Relaxed structures: Fm-3m NaCl(100) on C2/c CaGa4O7(110)

6 cells of NaCl(100) on 2 of CaGa4O7(110), with [03-1] along [1-12]; the film is strained by −0.3% and −4.9% in the plane and +1.2% along its normal. The learned potential PET-MAD placed the film on the substrate, for up to three pairs of terminations. DFT then relaxed up to 6 Å on each side of the interface, with the rest of the substrate held and the rest of the film rigid, and the same atoms of each slab alone.

The interface (12 Ca, 42 Cl, 48 Ga, 42 Na and 84 O atoms), relaxed in r2SCAN+rVV10:
228
Lattice="3.9362 7.8005 0 -7.3011 7.8005 0 0 0 53.76" pbc="T T F"
O -2.356 6.097 6.684
O -4.038 13.897 6.684
Ga -0.853 5.439 7.297
Ga -2.536 13.24 7.297
O -4.722 9.765 7.377
O 0.896 9.765 7.377
O -5.224 6.653 7.62
O 0.395 6.653 7.62
Ca -6.477 8.629 7.797
Ca -0.859 8.629 7.797
Ga -3.505 6.284 8.11
Ga 2.114 6.284 8.11
O -0.76 3.865 8.159
O -2.443 11.666 8.159
Ga -2.488 3.064 8.608
Ga -4.17 10.865 8.608
O -3.587 4.598 8.98
O 2.031 4.598 8.98
O -2.596 7.569 9.034
O 3.022 7.569 9.034
Ga 0.437 3.843 9.628
Ga -1.245 11.643 9.628
O 0.767 2.062 9.792
O -0.915 9.863 9.792
O -2.018 2.489 10.31
O -3.701 10.289 10.31
Ga -3.188 8.533 10.442
Ga 2.43 8.533 10.442
O -0.192 4.8 11.012
O -4.833 7.767 10.991
O 0.786 7.767 10.991
O -1.875 12.601 11.012
Ga -5.997 9.16 11.396
Ga -0.378 9.16 11.396
O -0.354 0.642 11.917
Ga -4.955 6.132 11.902
Ga 0.664 6.132 11.902
O -2.037 8.443 11.917
Ca -1.96 3.85 12.202
Ca -3.643 11.65 12.202
O -3.227 5.764 12.393
O 2.391 5.764 12.393
O -5.411 10.242 12.712
O 0.207 10.242 12.712
Ga -2.146 7.047 13.173
Ga 3.473 7.047 13.173
O -6.036 6.465 13.366
O -0.418 6.465 13.366
O -0.693 3.424 14.079
O -2.376 11.224 14.079
Ga 1.034 2.841 14.271
Ga -0.648 10.642 14.271
O -3.001 7.447 14.733
O 2.618 7.447 14.733
O -3.503 4.124 15.051
O -5.185 11.925 15.051
Ca -4.77 6.039 15.242
Ca 0.849 6.039 15.242
Ga -1.775 3.757 15.543
O -6.376 9.246 15.528
O -0.757 9.246 15.528
Ga -3.458 11.557 15.543
Ga -2.408 8.514 16.062
Ga 3.211 8.514 16.062
O -0.92 5.11 16.416
O -2.602 12.91 16.416
O -1.884 2.123 16.468
O -3.567 9.924 16.468
Ga -5.217 9.184 16.993
Ga 0.402 9.184 16.993
O -4.77 7.409 17.145
O 0.849 7.409 17.145
O -1.96 7.808 17.698
O 3.658 7.808 17.698
Ga -1.513 6.032 17.85
Ga -3.195 13.833 17.85
O -3.163 5.293 18.375
O 2.455 5.293 18.375
O -5.81 10.107 18.427
O -0.192 10.107 18.427
Ga -4.322 6.703 18.781
Ga 1.296 6.703 18.781
Ga -3.272 3.66 19.3
O -0.354 5.971 19.315
Ga -4.955 11.46 19.3
O -2.036 13.771 19.315
Ca -0.278 1.378 19.601
Ca -1.96 9.178 19.601
O -1.545 3.292 19.791
O -3.227 11.093 19.791
O -3.729 7.77 20.11
O 1.89 7.77 20.11
Ga -0.463 4.575 20.571
Ga -2.145 12.376 20.571
O 1.265 3.993 20.764
O -0.418 11.793 20.764
O -6.312 8.752 21.477
O -0.693 8.752 21.477
Ga -4.584 8.17 21.67
Ga 1.034 8.17 21.67
O -1.318 4.974 22.131
O -3.001 12.775 22.131
O -3.503 9.453 22.45
O 2.116 9.453 22.45
Ca -3.087 3.567 22.641
Ca -4.77 11.367 22.641
O 0.944 6.703 22.817
Ga -0.097 1.268 22.936
Ga -1.776 9.102 22.935
O -4.688 6.809 22.958
Ga -0.721 6.071 23.42
Ga -2.392 13.836 23.457
O 0.766 2.616 23.805
O 3.718 7.42 23.83
O -0.946 10.446 23.841
O -1.858 7.477 23.869
Ga 2.07 6.628 24.302
Ga -3.507 6.731 24.405
O -3.07 4.96 24.528
O -4.727 12.687 24.534
O -0.213 5.381 25.032
O -1.946 13.139 25.095
Ga 0.161 3.606 25.182
Ga -1.537 11.366 25.273
O 1.363 7.649 25.596
O -1.498 2.861 25.695
O -4.007 7.571 25.913
O -3.135 10.591 25.937
Ga -2.558 4.359 26.19
Ga -4.253 12.111 26.225
Ga 2.285 8.955 26.445
O 1.325 3.555 26.66
O -0.319 11.357 26.706
O 0.061 0.8 26.929
Ga -3.335 8.969 26.885
Ca -5.964 6.733 27.015
Ca -0.336 6.795 26.982
O -1.851 5.3 27.492
O -3.694 13.153 27.531
O -1.663 8.73 27.664
Ga -6.205 9.866 27.687
O 1.206 9.003 27.916
Ga -0.313 9.942 27.85
O -4.708 8.971 28.113
Na 2.386 5.04 29.392
Na -1.82 4.818 29.636
Cl 0.183 2.85 29.656
Cl 0.189 6.644 29.926
Na 2.021 8.684 29.99
Cl -0.025 10.698 30.038
Na -1.903 8.517 30.092
Cl -3.263 14.821 30.23
Cl -3.664 6.586 30.272
Na -5.165 8.742 30.362
Cl -3.47 10.767 30.385
Na -1.746 12.708 30.4
Cl -1.751 4.738 32.849
Na 0.167 6.713 32.841
Cl -1.646 8.678 32.939
Cl 2.069 8.761 32.851
Na 0.111 2.88 33.029
Cl 1.988 4.824 33.01
Na -3.556 6.719 33.017
Na 0.233 10.657 33.049
Na -3.423 14.579 32.991
Cl -5.397 8.714 33.065
Na -3.486 10.679 33.062
Cl -1.564 12.618 33.092
Cl 0.072 2.855 35.809
Na -1.754 4.805 35.809
Na 1.992 4.805 35.809
Cl -3.579 6.756 35.809
Cl 0.167 6.756 35.809
Na -5.404 8.706 35.809
Na -1.658 8.706 35.809
Na 2.087 8.706 35.809
Cl -3.484 10.656 35.809
Cl 0.262 10.656 35.809
Na -1.563 12.606 35.809
Cl -3.389 14.556 35.809
Na 0.072 2.855 38.619
Cl -1.754 4.805 38.619
Cl 1.992 4.805 38.619
Na -3.579 6.756 38.619
Na 0.167 6.756 38.619
Cl -5.404 8.706 38.619
Cl -1.658 8.706 38.619
Cl 2.087 8.706 38.619
Na -3.484 10.656 38.619
Na 0.262 10.656 38.619
Cl -1.563 12.606 38.619
Na -3.389 14.556 38.619
Cl 0.072 2.855 41.428
Na -1.754 4.805 41.428
Na 1.992 4.805 41.428
Cl -3.579 6.756 41.428
Cl 0.167 6.756 41.428
Na -5.404 8.706 41.428
Na -1.658 8.706 41.428
Na 2.087 8.706 41.428
Cl -3.484 10.656 41.428
Cl 0.262 10.656 41.428
Na -1.563 12.606 41.428
Cl -3.389 14.556 41.428
Cl -1.749 4.805 44.221
Cl 1.997 4.805 44.221
Cl -5.4 8.705 44.221
Cl -1.654 8.705 44.221
Cl 2.092 8.705 44.221
Cl -1.559 12.605 44.221
Na 0.082 2.859 44.254
Na -3.569 6.76 44.254
Na 0.177 6.76 44.254
Na -3.473 10.66 44.254
Na 0.272 10.66 44.254
Na -3.378 14.56 44.254
Na -1.75 4.804 46.985
Na 1.996 4.804 46.985
Na -5.4 8.704 46.985
Na -1.655 8.704 46.985
Na 2.091 8.704 46.985
Na -1.559 12.605 46.985
Cl 0.075 2.853 47.101
Cl -3.575 6.753 47.101
Cl 0.17 6.753 47.101
Cl -3.48 10.653 47.101
Cl 0.266 10.653 47.101
Cl -3.385 14.554 47.101

The strained slab of Fm-3m NaCl(100) alone (42 Cl and 42 Na atoms), relaxed in r2SCAN+rVV10:
84
Lattice="3.9362 7.8005 0 -7.3011 7.8005 0 0 0 30.24" pbc="T T F"
Cl 0.082 2.857 6.645
Cl -3.57 6.757 6.646
Cl 0.179 6.755 6.643
Cl -3.471 10.655 6.642
Cl 0.273 10.656 6.646
Cl -3.378 14.556 6.643
Na -1.747 4.806 6.763
Na 2.004 4.802 6.762
Na -5.397 8.707 6.759
Na -1.645 8.706 6.763
Na 2.099 8.706 6.76
Na -1.553 12.609 6.757
Na 0.078 2.864 9.482
Cl -1.748 4.81 9.515
Cl 2 4.809 9.514
Na -3.575 6.757 9.476
Na 0.172 6.759 9.468
Cl -5.398 8.709 9.514
Cl -1.653 8.708 9.515
Cl 2.095 8.709 9.514
Na -3.48 10.657 9.465
Na 0.267 10.657 9.472
Cl -1.556 12.607 9.513
Na -3.378 14.559 9.471
Cl 0.077 2.858 12.307
Na -1.748 4.809 12.307
Na 1.997 4.809 12.307
Cl -3.574 6.759 12.307
Cl 0.172 6.759 12.307
Na -5.399 8.709 12.307
Na -1.653 8.709 12.307
Na 2.093 8.709 12.307
Cl -3.478 10.659 12.307
Cl 0.267 10.659 12.307
Na -1.558 12.609 12.307
Cl -3.383 14.559 12.307
Na 0.077 2.858 15.116
Cl -1.748 4.809 15.116
Cl 1.997 4.809 15.116
Na -3.574 6.759 15.116
Na 0.172 6.759 15.116
Cl -5.399 8.709 15.116
Cl -1.653 8.709 15.116
Cl 2.093 8.709 15.116
Na -3.478 10.659 15.116
Na 0.267 10.659 15.116
Cl -1.558 12.609 15.116
Na -3.383 14.559 15.116
Cl 0.077 2.858 17.925
Na -1.748 4.809 17.925
Na 1.997 4.809 17.925
Cl -3.574 6.759 17.925
Cl 0.172 6.759 17.925
Na -5.399 8.709 17.925
Na -1.653 8.709 17.925
Na 2.093 8.709 17.925
Cl -3.478 10.659 17.925
Cl 0.267 10.659 17.925
Na -1.558 12.609 17.925
Cl -3.383 14.559 17.925
Cl -1.744 4.808 20.719
Cl 2.002 4.808 20.719
Cl -5.394 8.708 20.719
Cl -1.648 8.708 20.719
Cl 2.097 8.708 20.719
Cl -1.553 12.608 20.719
Na 0.087 2.862 20.752
Na -3.563 6.763 20.752
Na 0.182 6.763 20.752
Na -3.468 10.663 20.752
Na 0.278 10.663 20.752
Na -3.373 14.563 20.752
Na -1.744 4.807 23.483
Na 2.001 4.807 23.483
Na -5.395 8.708 23.483
Na -1.649 8.708 23.483
Na 2.096 8.708 23.483
Na -1.554 12.608 23.483
Cl 0.081 2.856 23.598
Cl -3.57 6.756 23.598
Cl 0.176 6.756 23.598
Cl -3.475 10.656 23.598
Cl 0.271 10.657 23.598
Cl -3.38 14.557 23.598
